Relaxed structures: Nb2Ru3Al

One point defect at a time was put into Nb2Ru3Al: Ru vacancy (8-fold site); Nb-on-Ru antisite (8-fold site). The perfect cell has 24 atoms. Its lattice was held, and the atoms relaxed.

Nb2Ru3Al (P4/mmm), relaxed in PBEsol (VASP):
{"group": "P4/mmm", "cell": {"a": 3.093, "c": 9.227}, "sites": [["Al", "1b", 0, 0, 0.5], ["Nb", "2g", 0, 0, 0.1744], ["Ru", "1c", 0.5, 0.5, 0], ["Ru", "2h", 0.5, 0.5, 0.3404]]}

Nb2Ru3Al (P4/mmm), relaxed in rVV10 (our DFT code):
{"group": "P4/mmm", "cell": {"a": 3.147, "c": 9.382}, "sites": [["Al", "1b", 0, 0, 0.5], ["Nb", "2g", 0, 0, 0.1747], ["Ru", "1c", 0.5, 0.5, 0], ["Ru", "2h", 0.5, 0.5, 0.3416]]}

A neutral Ru vacancy (8-fold site) in Nb2Ru3Al (P4/mmm), 24-atom cell, relaxed in r2SCAN (our DFT code):
{"group": "I4/mmm", "cell": {"a": 6.221, "c": 18.562}, "sites": [["Al", "8f", 0.25, 0.25, 0.25], ["Nb", "16m", 0.2451, 0.2451, 0.4147], ["Ru", "2a", 0, 0, 0], ["Ru", "4c", 0, 0.5, 0], ["Ru", "4e", 0, 0, 0.1652], ["Ru", "4e", 0, 0, 0.3296], ["Ru", "8g", 0, 0.5, 0.169]]}

A neutral Ru vacancy (8-fold site) in Nb2Ru3Al (P4/mmm), 24-atom cell, relaxed in PBEsol (VASP):
{"group": "I4/mmm", "cell": {"a": 6.186, "c": 18.453}, "sites": [["Al", "8f", 0.25, 0.25, 0.25], ["Nb", "16m", 0.245, 0.245, 0.4151], ["Ru", "2a", 0, 0, 0], ["Ru", "4c", 0, 0.5, 0], ["Ru", "4e", 0, 0, 0.1649], ["Ru", "4e", 0, 0, 0.3295], ["Ru", "8g", 0, 0.5, 0.1689]]}

A neutral Ru vacancy (8-fold site) in Nb2Ru3Al (P4/mmm), 24-atom cell, relaxed in rVV10 (our DFT code):
{"group": "I4/mmm", "cell": {"a": 6.294, "c": 18.763}, "sites": [["Al", "8f", 0.25, 0.25, 0.25], ["Nb", "16m", 0.2449, 0.2449, 0.4149], ["Ru", "2a", 0, 0, 0], ["Ru", "4c", 0, 0.5, 0], ["Ru", "4e", 0, 0, 0.1656], ["Ru", "4e", 0, 0, 0.329], ["Ru", "8g", 0, 0.5, 0.1696]]}

A neutral Nb-on-Ru antisite (8-fold site) in Nb2Ru3Al (P4/mmm), 24-atom cell, relaxed in r2SCAN (our DFT code):
{"group": "I4/mmm", "cell": {"a": 6.221, "c": 18.562}, "sites": [["Al", "8f", 0.25, 0.25, 0.25], ["Nb", "2b", 0, 0, 0.5], ["Nb", "16m", 0.2493, 0.2493, 0.4125], ["Ru", "2a", 0, 0, 0], ["Ru", "4c", 0, 0.5, 0], ["Ru", "4e", 0, 0, 0.1692], ["Ru", "4e", 0, 0, 0.3291], ["Ru", "8g", 0, 0.5, 0.1699]]}

A neutral Nb-on-Ru antisite (8-fold site) in Nb2Ru3Al (P4/mmm), 24-atom cell, relaxed in PBEsol (VASP):
{"group": "I4/mmm", "cell": {"a": 6.186, "c": 18.453}, "sites": [["Al", "8f", 0.25, 0.25, 0.25], ["Nb", "2b", 0, 0, 0.5], ["Nb", "16m", 0.2493, 0.2493, 0.4129], ["Ru", "2a", 0, 0, 0], ["Ru", "4c", 0, 0.5, 0], ["Ru", "4e", 0, 0, 0.169], ["Ru", "4e", 0, 0, 0.3292], ["Ru", "8g", 0, 0.5, 0.1699]]}

A neutral Nb-on-Ru antisite (8-fold site) in Nb2Ru3Al (P4/mmm), 24-atom cell, relaxed in rVV10 (our DFT code):
{"group": "I4/mmm", "cell": {"a": 6.294, "c": 18.763}, "sites": [["Al", "8f", 0.25, 0.25, 0.25], ["Nb", "2b", 0, 0, 0.5], ["Nb", "16m", 0.2494, 0.2494, 0.4126], ["Ru", "2a", 0, 0, 0], ["Ru", "4c", 0, 0.5, 0], ["Ru", "4e", 0, 0, 0.1698], ["Ru", "4e", 0, 0, 0.3287], ["Ru", "8g", 0, 0.5, 0.1705]]}
